Relaxed crystal structures

ThBeB (P-6m2), relaxed in r2SCAN:
{"group": "P-6m2", "cell": {"a": 3.66, "c": 4.029}, "sites": [["Th", "1a", 0, 0, 0], ["Be", "1d", "1/3", "2/3", 0.5], ["B", "1f", "2/3", "1/3", 0.5]]}

ThPt2Be2 (I4/mmm), relaxed in r2SCAN:
{"group": "I4/mmm", "cell": {"a": 4.011, "c": 9.925}, "sites": [["Th", "2a", 0, 0, 0], ["Pt", "4d", 0, 0.5, 0.25], ["Be", "4e", 0, 0, 0.3729]]}

ThBe2Ge2 (I4/mmm), relaxed in PBEsol:
{"group": "I4/mmm", "cell": {"a": 3.935, "c": 10.43}, "sites": [["Th", "2a", 0, 0, 0], ["Be", "4d", 0, 0.5, 0.25], ["Ge", "4e", 0, 0, 0.3676]]}

ThGaGe (P-6m2), relaxed in PBEsol:
{"group": "P-6m2", "cell": {"a": 4.292, "c": 4.066}, "sites": [["Th", "1a", 0, 0, 0], ["Ga", "1d", "1/3", "2/3", 0.5], ["Ge", "1f", "2/3", "1/3", 0.5]]}
